Relaxed structures: MgAu2Al

In MgAu2Al, every Al atom was replaced by Ga or In. Each began in the structure of MgAu2Al, and the atoms and the lattice relaxed within its symmetry.

MgAu2Al (Fm-3m), relaxed in r2SCAN (VASP):
{"group": "Fm-3m", "cell": {"a": 6.43}, "sites": [["Al", "4b", 0, 0, 0.5], ["Au", "8c", 0.25, 0.25, 0.25], ["Mg", "4a", 0, 0, 0]]}

MgAu2Al (Fm-3m), relaxed in revTPSS (VASP):
{"group": "Fm-3m", "cell": {"a": 6.42}, "sites": [["Al", "4b", 0, 0, 0.5], ["Au", "8c", 0.25, 0.25, 0.25], ["Mg", "4a", 0, 0, 0]]}

MgAu2Ga (Fm-3m), relaxed in PBEsol (GPAW):
{"group": "Fm-3m", "cell": {"a": 6.457}, "sites": [["Au", "8c", 0.25, 0.25, 0.25], ["Ga", "4b", 0, 0, 0.5], ["Mg", "4a", 0, 0, 0]]}

MgAu2Ga (Fm-3m), relaxed in TM (VASP):
{"group": "Fm-3m", "cell": {"a": 6.425}, "sites": [["Au", "8c", 0.25, 0.25, 0.25], ["Ga", "4b", 0, 0, 0.5], ["Mg", "4a", 0, 0, 0]]}

MgAu2Ga (Fm-3m), relaxed in revTPSS (VASP):
{"group": "Fm-3m", "cell": {"a": 6.445}, "sites": [["Au", "8c", 0.25, 0.25, 0.25], ["Ga", "4b", 0, 0, 0.5], ["Mg", "4a", 0, 0, 0]]}

MgAu2Ga (Fm-3m), relaxed in HSE06 (VASP):
{"group": "Fm-3m", "cell": {"a": 6.497}, "sites": [["Au", "8c", 0.25, 0.25, 0.25], ["Ga", "4b", 0, 0, 0.5], ["Mg", "4a", 0, 0, 0]]}

MgAu2In (Fm-3m), relaxed in PBEsol (GPAW):
{"group": "Fm-3m", "cell": {"a": 6.642}, "sites": [["Au", "8c", 0.25, 0.25, 0.25], ["In", "4b", 0, 0, 0.5], ["Mg", "4a", 0, 0, 0]]}

MgAu2In (Fm-3m), relaxed in TM (VASP):
{"group": "Fm-3m", "cell": {"a": 6.633}, "sites": [["Au", "8c", 0.25, 0.25, 0.25], ["In", "4b", 0, 0, 0.5], ["Mg", "4a", 0, 0, 0]]}

MgAu2In (Fm-3m), relaxed in revTPSS (VASP):
{"group": "Fm-3m", "cell": {"a": 6.644}, "sites": [["Au", "8c", 0.25, 0.25, 0.25], ["In", "4b", 0, 0, 0.5], ["Mg", "4a", 0, 0, 0]]}

MgAu2In (Fm-3m), relaxed in HSE06 (VASP):
{"group": "Fm-3m", "cell": {"a": 6.69}, "sites": [["Au", "8c", 0.25, 0.25, 0.25], ["In", "4b", 0, 0, 0.5], ["Mg", "4a", 0, 0, 0]]}

MgAu2Ga (Fm-3m), held on the lattice of MgAu2Al, relaxed in r2SCAN (VASP):
{"group": "Fm-3m", "cell": {"a": 6.43}, "sites": [["Au", "8c", 0.25, 0.25, 0.25], ["Ga", "4b", 0, 0, 0.5], ["Mg", "4a", 0, 0, 0]]}

MgAu2Ga (Fm-3m), held on the lattice of MgAu2Al, relaxed in PBEsol (GPAW):
{"group": "Fm-3m", "cell": {"a": 6.423}, "sites": [["Au", "8c", 0.25, 0.25, 0.25], ["Ga", "4b", 0, 0, 0.5], ["Mg", "4a", 0, 0, 0]]}

MgAu2Ga (Fm-3m), held on the lattice of MgAu2Al, relaxed in TM (VASP):
{"group": "Fm-3m", "cell": {"a": 6.402}, "sites": [["Au", "8c", 0.25, 0.25, 0.25], ["Ga", "4b", 0, 0, 0.5], ["Mg", "4a", 0, 0, 0]]}

MgAu2Ga (Fm-3m), held on the lattice of MgAu2Al, relaxed in revTPSS (VASP):
{"group": "Fm-3m", "cell": {"a": 6.42}, "sites": [["Au", "8c", 0.25, 0.25, 0.25], ["Ga", "4b", 0, 0, 0.5], ["Mg", "4a", 0, 0, 0]]}

MgAu2Ga (Fm-3m), held on the lattice of MgAu2Al, relaxed in HSE06 (VASP):
{"group": "Fm-3m", "cell": {"a": 6.451}, "sites": [["Au", "8c", 0.25, 0.25, 0.25], ["Ga", "4b", 0, 0, 0.5], ["Mg", "4a", 0, 0, 0]]}
